Relaxed structures: La4BiS7

Hydrostatic pressure was applied to La4BiS7. The atoms and the lattice relaxed at each pressure.

La4BiS7 (P-4m2), unstable to distortion according to a learned potential, relaxed in LDA (our DFT code):
{"group": "P-4m2", "cell": {"a": 4.022, "c": 16.742}, "sites": [["Bi", "1a", 0, 0, 0], ["La", "2g", 0, 0.5, 0.1602], ["La", "2g", 0, 0.5, 0.6282], ["S", "1b", 0.5, 0.5, 0], ["S", "1c", 0.5, 0.5, 0.5], ["S", "1d", 0, 0, 0.5], ["S", "2g", 0, 0.5, 0.328], ["S", "2g", 0, 0.5, 0.8074]]}

La4BiS7 (P-4m2), at 1 GPa, relaxed in r2SCAN (our DFT code):
{"group": "P-4m2", "cell": {"a": 4.096, "c": 17.097}, "sites": [["Bi", "1a", 0, 0, 0], ["La", "2g", 0, 0.5, 0.1612], ["La", "2g", 0, 0.5, 0.6267], ["S", "1b", 0.5, 0.5, 0], ["S", "1c", 0.5, 0.5, 0.5], ["S", "1d", 0, 0, 0.5], ["S", "2g", 0, 0.5, 0.3272], ["S", "2g", 0, 0.5, 0.8065]]}

La4BiS7 (P-4m2), at 1 GPa, relaxed in PBEsol (VASP):
{"group": "P-4m2", "cell": {"a": 4.036, "c": 16.792}, "sites": [["Bi", "1a", 0, 0, 0], ["La", "2g", 0, 0.5, 0.1603], ["La", "2g", 0, 0.5, 0.6281], ["S", "1b", 0.5, 0.5, 0], ["S", "1c", 0.5, 0.5, 0.5], ["S", "1d", 0, 0, 0.5], ["S", "2g", 0, 0.5, 0.328], ["S", "2g", 0, 0.5, 0.8075]]}

La4BiS7 (P-4m2), at 1 GPa, relaxed in LDA (our DFT code):
{"group": "P-4m2", "cell": {"a": 4.008, "c": 16.662}, "sites": [["Bi", "1a", 0, 0, 0], ["La", "2g", 0, 0.5, 0.1597], ["La", "2g", 0, 0.5, 0.6286], ["S", "1b", 0.5, 0.5, 0], ["S", "1c", 0.5, 0.5, 0.5], ["S", "1d", 0, 0, 0.5], ["S", "2g", 0, 0.5, 0.328], ["S", "2g", 0, 0.5, 0.8077]]}

La4BiS7 (P-4m2), at 1 GPa, relaxed in HSE06 (our DFT code):
{"group": "P-4m2", "cell": {"a": 4.075, "c": 17.048}, "sites": [["Bi", "1a", 0, 0, 0], ["La", "2g", 0, 0.5, 0.1615], ["La", "2g", 0, 0.5, 0.6263], ["S", "1b", 0.5, 0.5, 0], ["S", "1c", 0.5, 0.5, 0.5], ["S", "1d", 0, 0, 0.5], ["S", "2g", 0, 0.5, 0.3275], ["S", "2g", 0, 0.5, 0.8066]]}

La4BiS7 (P-4m2), at 2 GPa, relaxed in r2SCAN (our DFT code):
{"group": "P-4m2", "cell": {"a": 4.081, "c": 17.01}, "sites": [["Bi", "1a", 0, 0, 0], ["La", "2g", 0, 0.5, 0.1605], ["La", "2g", 0, 0.5, 0.6272], ["S", "1b", 0.5, 0.5, 0], ["S", "1c", 0.5, 0.5, 0.5], ["S", "1d", 0, 0, 0.5], ["S", "2g", 0, 0.5, 0.3271], ["S", "2g", 0, 0.5, 0.8069]]}

La4BiS7 (P-4m2), at 2 GPa, relaxed in PBEsol (VASP):
{"group": "P-4m2", "cell": {"a": 4.022, "c": 16.707}, "sites": [["Bi", "1a", 0, 0, 0], ["La", "2g", 0, 0.5, 0.1598], ["La", "2g", 0, 0.5, 0.6285], ["S", "1b", 0.5, 0.5, 0], ["S", "1c", 0.5, 0.5, 0.5], ["S", "1d", 0, 0, 0.5], ["S", "2g", 0, 0.5, 0.328], ["S", "2g", 0, 0.5, 0.8078]]}

La4BiS7 (P-4m2), at 2 GPa, relaxed in LDA (our DFT code):
{"group": "P-4m2", "cell": {"a": 3.995, "c": 16.587}, "sites": [["Bi", "1a", 0, 0, 0], ["La", "2g", 0, 0.5, 0.1594], ["La", "2g", 0, 0.5, 0.629], ["S", "1b", 0.5, 0.5, 0], ["S", "1c", 0.5, 0.5, 0.5], ["S", "1d", 0, 0, 0.5], ["S", "2g", 0, 0.5, 0.3279], ["S", "2g", 0, 0.5, 0.808]]}

La4BiS7 (P-4m2), at 2 GPa, relaxed in HSE06 (our DFT code):
{"group": "P-4m2", "cell": {"a": 4.06, "c": 16.958}, "sites": [["Bi", "1a", 0, 0, 0], ["La", "2g", 0, 0.5, 0.1606], ["La", "2g", 0, 0.5, 0.6269], ["S", "1b", 0.5, 0.5, 0], ["S", "1c", 0.5, 0.5, 0.5], ["S", "1d", 0, 0, 0.5], ["S", "2g", 0, 0.5, 0.3273], ["S", "2g", 0, 0.5, 0.807]]}

La4BiS7 (P-4m2), at 3 GPa, relaxed in r2SCAN (our DFT code):
{"group": "P-4m2", "cell": {"a": 4.066, "c": 16.929}, "sites": [["Bi", "1a", 0, 0, 0], ["La", "2g", 0, 0.5, 0.1599], ["La", "2g", 0, 0.5, 0.6276], ["S", "1b", 0.5, 0.5, 0], ["S", "1c", 0.5, 0.5, 0.5], ["S", "1d", 0, 0, 0.5], ["S", "2g", 0, 0.5, 0.327], ["S", "2g", 0, 0.5, 0.8072]]}

La4BiS7 (P-4m2), at 3 GPa, relaxed in PBEsol (VASP):
{"group": "P-4m2", "cell": {"a": 4.008, "c": 16.632}, "sites": [["Bi", "1a", 0, 0, 0], ["La", "2g", 0, 0.5, 0.1595], ["La", "2g", 0, 0.5, 0.6288], ["S", "1b", 0.5, 0.5, 0], ["S", "1c", 0.5, 0.5, 0.5], ["S", "1d", 0, 0, 0.5], ["S", "2g", 0, 0.5, 0.3279], ["S", "2g", 0, 0.5, 0.8081]]}

La4BiS7 (P-4m2), at 3 GPa, relaxed in LDA (our DFT code):
{"group": "P-4m2", "cell": {"a": 3.982, "c": 16.516}, "sites": [["Bi", "1a", 0, 0, 0], ["La", "2g", 0, 0.5, 0.1591], ["La", "2g", 0, 0.5, 0.6293], ["S", "1b", 0.5, 0.5, 0], ["S", "1c", 0.5, 0.5, 0.5], ["S", "1d", 0, 0, 0.5], ["S", "2g", 0, 0.5, 0.3279], ["S", "2g", 0, 0.5, 0.8082]]}

La4BiS7 (P-4m2), at 3 GPa, relaxed in HSE06 (our DFT code):
{"group": "P-4m2", "cell": {"a": 4.045, "c": 16.873}, "sites": [["Bi", "1a", 0, 0, 0], ["La", "2g", 0, 0.5, 0.16], ["La", "2g", 0, 0.5, 0.6274], ["S", "1b", 0.5, 0.5, 0], ["S", "1c", 0.5, 0.5, 0.5], ["S", "1d", 0, 0, 0.5], ["S", "2g", 0, 0.5, 0.3272], ["S", "2g", 0, 0.5, 0.8073]]}

La4BiS7 (P-4m2), at 4 GPa, relaxed in r2SCAN (our DFT code):
{"group": "P-4m2", "cell": {"a": 4.052, "c": 16.854}, "sites": [["Bi", "1a", 0, 0, 0], ["La", "2g", 0, 0.5, 0.1595], ["La", "2g", 0, 0.5, 0.628], ["S", "1b", 0.5, 0.5, 0], ["S", "1c", 0.5, 0.5, 0.5], ["S", "1d", 0, 0, 0.5], ["S", "2g", 0, 0.5, 0.3269], ["S", "2g", 0, 0.5, 0.8075]]}

La4BiS7 (P-4m2), at 4 GPa, relaxed in PBEsol (VASP):
{"group": "P-4m2", "cell": {"a": 3.995, "c": 16.56}, "sites": [["Bi", "1a", 0, 0, 0], ["La", "2g", 0, 0.5, 0.1592], ["La", "2g", 0, 0.5, 0.6291], ["S", "1b", 0.5, 0.5, 0], ["S", "1c", 0.5, 0.5, 0.5], ["S", "1d", 0, 0, 0.5], ["S", "2g", 0, 0.5, 0.3279], ["S", "2g", 0, 0.5, 0.8084]]}

La4BiS7 (P-4m2), at 4 GPa, relaxed in LDA (our DFT code):
{"group": "P-4m2", "cell": {"a": 3.97, "c": 16.451}, "sites": [["Bi", "1a", 0, 0, 0], ["La", "2g", 0, 0.5, 0.1589], ["La", "2g", 0, 0.5, 0.6296], ["S", "1b", 0.5, 0.5, 0], ["S", "1c", 0.5, 0.5, 0.5], ["S", "1d", 0, 0, 0.5], ["S", "2g", 0, 0.5, 0.3279], ["S", "2g", 0, 0.5, 0.8085]]}

La4BiS7 (P-4m2), at 4 GPa, relaxed in HSE06 (our DFT code):
{"group": "P-4m2", "cell": {"a": 4.032, "c": 16.794}, "sites": [["Bi", "1a", 0, 0, 0], ["La", "2g", 0, 0.5, 0.1594], ["La", "2g", 0, 0.5, 0.6279], ["S", "1b", 0.5, 0.5, 0], ["S", "1c", 0.5, 0.5, 0.5], ["S", "1d", 0, 0, 0.5], ["S", "2g", 0, 0.5, 0.3271], ["S", "2g", 0, 0.5, 0.8076]]}
